Relaxed structures: P63/mmc Ti(10-11) on C2/c ZrMo2O8(001)

6 cells of Ti(10-11) on 2 of ZrMo2O8(001), with [1-10-1] along [1-10]; the film is strained by +2.1% and −5.0% in the plane and +1.5% along its normal. The learned potential PET-MAD placed the film on the substrate, for up to three pairs of terminations. DFT then relaxed up to 6 Å on each side of the interface, with the rest of the substrate held and the rest of the film rigid, and the same atoms of each slab alone.

The interface (Mo24O96Ti72Zr12), relaxed in r2SCAN+rVV10:
204
Lattice="6.9537 0 0 -1.9134 12.962 0 0 0 44.8" pbc="T T F"
O 4.475 0.001 7.152
O 0.041 6.482 7.152
O 0.126 1.477 7.321
O 2.646 7.958 7.321
O 1.571 4.081 7.939
O 4.091 10.562 7.939
O 5.857 3.843 8.105
O 4.037 5.753 8.124
O 1.423 10.324 8.105
O -0.397 12.234 8.124
Mo 0.285 2.905 8.42
Zr 1.99 6.142 8.389
Mo 5.728 6.415 8.399
Mo 2.806 9.386 8.42
Zr 4.51 12.623 8.389
Mo 1.294 12.896 8.399
O 2.803 1.538 8.777
O 5.323 8.018 8.777
O 6.605 1.325 9.639
O 0.136 5.941 9.592
O 2.171 7.806 9.639
O 2.657 12.422 9.592
O 0.446 3.368 10.372
O 2.419 5.29 10.411
O 2.966 9.849 10.372
O 4.939 11.771 10.411
O 3.978 3.043 11.008
O -0.456 9.524 11.008
O 5.205 5.462 11.198
O 0.771 11.943 11.198
Mo 6.64 1.821 11.529
Mo 2.207 8.303 11.529
Mo 3.69 4.602 11.566
Zr 0.355 5.13 11.561
Mo -0.744 11.083 11.566
Zr 2.875 11.611 11.561
O 5.271 0.741 11.826
O 0.837 7.222 11.826
O 0.993 0.944 12.127
O 3.513 7.425 12.127
O -0.488 3.333 12.616
O 2.033 9.814 12.616
O 2.004 4.552 12.729
O 4.525 11.033 12.729
O 4.188 4.441 13.504
O -0.245 10.922 13.504
O -0.273 5.66 13.617
O 2.247 12.141 13.617
O 2.688 1.522 14.167
O 5.208 8.003 14.167
O 5.378 1.754 14.438
O 0.945 8.235 14.438
Mo 2.485 4.364 14.644
Mo 5.005 10.845 14.644
Mo 4.015 0.654 14.743
Zr 5.841 3.804 14.694
Mo -0.419 7.135 14.743
Zr 1.407 10.285 14.694
O 0.965 3.492 14.949
O 3.486 9.973 14.949
O 2.156 5.916 15.22
O 4.676 12.397 15.22
O 3.807 3.694 15.77
O -0.627 10.175 15.77
O 5.846 5.575 15.883
O 1.412 12.056 15.883
O 4.014 1.17 16.658
O -0.419 7.651 16.658
O 6.053 3.051 16.771
O 1.619 9.532 16.771
O 0.75 0.829 17.321
O 3.27 7.31 17.321
O 1.941 3.253 17.592
O 4.461 9.734 17.592
Zr 4.019 2.941 17.848
Mo 5.845 6.091 17.799
Zr -0.415 9.422 17.848
Mo 1.411 12.572 17.799
Mo 0.421 2.381 17.897
Mo 2.942 8.862 17.897
O 4.481 4.991 18.103
O 0.048 11.472 18.103
O 0.218 5.223 18.375
O 2.738 11.704 18.375
O 3.179 1.085 18.924
O 5.7 7.566 18.924
O 5.671 2.304 19.037
O 1.238 8.784 19.037
O 0.902 2.193 19.812
O 3.422 8.674 19.812
O 3.394 3.412 19.925
O -1.04 9.893 19.925
O 1.82 5.797 20.183
O 4.468 6.026 20.613
Mo 3.08 4.957 20.903
Mo 1.713 8.735 20.916
O -0.065 12.55 20.948
Zr 2.584 1.615 21.013
Mo 6.172 2.258 20.959
Zr 5.148 7.993 20.977
O 4.266 11.801 21.016
O 4.664 1.37 21.315
O 0.325 7.709 21.339
Mo -1.162 11.172 21.308
O 5.899 3.831 21.493
O 1.278 10.271 21.495
O 2.419 3.406 22.121
O 3.097 8.231 22.064
O 0.369 1.534 22.235
O -1.409 9.545 22.413
O 2.899 5.694 22.715
O 5.242 6.927 22.85
O 2.794 1 23.07
O -1.203 11.759 23.394
O 2.858 12.076 23.829
Mo 2.42 4.261 23.946
O 0.567 4.892 23.871
Zr 3.448 7.376 23.88
Zr 1.081 0.64 23.978
Mo -0.357 6.562 24.164
Mo 4.252 0.902 24.361
Mo 5.354 9.931 24.45
O 4.037 3.029 24.648
O 3.281 9.344 24.588
O 1.455 7.347 24.69
O 0.53 10.21 24.92
O 6.188 1.278 25.075
O 1.436 2.879 25.107
Ti 2.265 10.961 25.123
O 3.418 5.567 25.245
O 5.171 7.848 25.182
Ti 0.055 8.454 25.77
Ti 0.195 4.527 25.861
O 4.355 10.881 26.144
O 1.155 0.007 26.228
Ti 5.096 2.545 26.341
Ti 2.882 3.813 26.276
Ti 4.937 6.133 26.374
Ti 1.965 6.523 26.43
Ti 4.065 12.775 26.376
Ti 4.126 8.925 26.535
Ti -0.513 10.961 26.519
Ti 3.201 0.341 26.573
Ti 0.736 1.963 26.626
Ti 1.928 8.67 28.435
Ti 4.972 4.367 28.488
Ti -0.078 6.452 28.478
Ti 4.071 10.893 28.453
Ti 1.026 0.04 28.573
Ti 2.977 2.267 28.593
Ti 1.385 11.324 28.637
Ti -0.764 9.136 28.717
Ti 5.264 0.667 28.804
Ti 2.079 4.87 28.771
Ti 4.12 7.015 28.858
Ti 0.212 2.784 29.012
Ti 2.898 0.368 30.673
Ti 1.917 6.909 30.702
Ti 3.941 9.092 30.671
Ti -1.005 11.216 30.698
Ti 4.875 2.567 30.79
Ti -0.067 4.782 30.784
Ti 0.119 0.903 31.084
Ti 2.118 3.064 31.084
Ti 4.117 5.224 31.084
Ti -0.838 7.384 31.084
Ti 1.161 9.545 31.084
Ti 3.16 11.705 31.084
Ti 4.82 0.783 32.963
Ti -0.135 2.944 32.963
Ti 1.864 5.104 32.963
Ti 3.863 7.264 32.963
Ti -1.091 9.425 32.963
Ti 0.908 11.585 32.963
Ti 2.082 1.281 33.343
Ti 4.081 3.441 33.343
Ti 6.08 5.602 33.343
Ti 1.125 7.762 33.343
Ti 3.124 9.922 33.343
Ti 5.123 12.083 33.343
Ti 6.749 1.166 35.168
Ti 1.794 3.326 35.168
Ti 3.793 5.486 35.168
Ti 5.793 7.647 35.168
Ti 0.838 9.807 35.168
Ti 2.837 11.967 35.168
Ti 4.091 1.724 35.642
Ti 6.09 3.884 35.642
Ti 1.136 6.045 35.642
Ti 3.135 8.205 35.642
Ti 5.134 10.365 35.642
Ti 0.179 12.526 35.642
Ti 1.665 1.618 37.287
Ti 3.664 3.779 37.287
Ti 5.663 5.939 37.287
Ti 0.708 8.099 37.287
Ti 2.707 10.26 37.287
Ti 4.706 12.42 37.287
Ti 5.913 2.114 37.712
Ti 0.959 4.274 37.712
Ti 2.958 6.435 37.712
Ti 4.957 8.595 37.712
Ti 0.002 10.755 37.712
Ti 2.001 12.916 37.712

The strained slab of P63/mmc Ti(10-11) alone (Ti72), relaxed in r2SCAN+rVV10:
72
Lattice="6.9537 0 0 -1.9134 12.962 0 0 0 25.6" pbc="T T F"
Ti 1.023 1.777 7.082
Ti 3.022 3.937 7.082
Ti 5.021 6.098 7.082
Ti 0.066 8.258 7.082
Ti 2.065 10.418 7.082
Ti 4.064 12.579 7.082
Ti 3.362 0.168 7.476
Ti 5.361 2.329 7.476
Ti 0.406 4.489 7.476
Ti 2.406 6.65 7.475
Ti 4.404 8.81 7.475
Ti -0.551 10.97 7.476
Ti 0.823 -0.001 9.213
Ti 2.822 2.159 9.213
Ti 4.821 4.319 9.213
Ti -0.134 6.48 9.213
Ti 1.865 8.64 9.213
Ti 3.864 10.8 9.213
Ti 5.139 0.558 9.631
Ti 0.185 2.718 9.631
Ti 2.184 4.878 9.631
Ti 4.183 7.039 9.631
Ti -0.772 9.199 9.631
Ti 1.227 11.36 9.631
Ti 2.856 0.404 11.497
Ti 4.855 2.565 11.497
Ti -0.1 4.725 11.497
Ti 1.9 6.885 11.497
Ti 3.899 9.046 11.497
Ti -1.056 11.206 11.497
Ti 0.115 0.893 11.859
Ti 2.114 3.053 11.859
Ti 4.113 5.214 11.859
Ti -0.842 7.374 11.859
Ti 1.157 9.534 11.859
Ti 3.156 11.695 11.859
Ti 4.817 0.773 13.738
Ti -0.138 2.933 13.738
Ti 1.861 5.093 13.738
Ti 3.86 7.254 13.738
Ti -1.095 9.414 13.738
Ti 0.904 11.574 13.738
Ti 2.078 1.27 14.117
Ti 4.077 3.431 14.117
Ti 6.076 5.591 14.117
Ti 1.121 7.751 14.117
Ti 3.121 9.912 14.117
Ti 5.119 12.072 14.117
Ti 6.746 1.155 15.943
Ti 1.791 3.315 15.943
Ti 3.79 5.476 15.943
Ti 5.789 7.636 15.943
Ti 0.834 9.796 15.943
Ti 2.833 11.957 15.943
Ti 4.088 1.713 16.417
Ti 6.087 3.874 16.417
Ti 1.132 6.034 16.417
Ti 3.131 8.194 16.417
Ti 5.13 10.355 16.417
Ti 0.175 12.515 16.417
Ti 1.661 1.608 18.062
Ti 3.66 3.768 18.062
Ti 5.659 5.928 18.062
Ti 0.704 8.089 18.062
Ti 2.703 10.249 18.062
Ti 4.702 12.409 18.062
Ti 5.91 2.103 18.487
Ti 0.955 4.264 18.487
Ti 2.954 6.424 18.487
Ti 4.953 8.585 18.487
Ti -0.002 10.745 18.487
Ti 1.997 12.905 18.487
